Relaxed surfaces of K2Na7Sb3 (P63/mmc)

Miller indices refer to the conventional cell with roughly a = 5.4 Å, c = 29.8 Å. A slab's termination, or an adsorbate's site, needn't be the most stable one. Unless it was free, the lattice is the bulk crystal's, which may come from another functional.

A (0001) slab (4 K, 14 Na and 6 Sb atoms), relaxed in r2SCAN:
24
Lattice="5.4129 0 0 -2.7064 4.6877 0 0 0 43.7535" pbc="T T F"
K 2.706 1.563 7.791
Sb 0 3.125 9.613
Na 0 0 9.877
Na 2.706 1.563 11.201
Na 0 3.125 12.762
Na 0 0 14.355
Sb 2.706 1.563 14.353
Na 0 3.125 15.938
Na 2.706 1.563 17.504
Na 0 0 18.839
Sb 0 3.125 19.083
K 2.706 1.563 20.913
K 0 3.125 22.841
Sb 2.706 1.563 24.67
Na 0 0 24.915
Na 0 3.125 26.249
Na 2.706 1.563 27.815
Na 0 0 29.399
Sb 0 3.125 29.4
Na 2.706 1.563 30.991
Na 0 3.125 32.552
Na 0 0 33.877
Sb 2.706 1.563 34.141
K 0 3.125 35.962
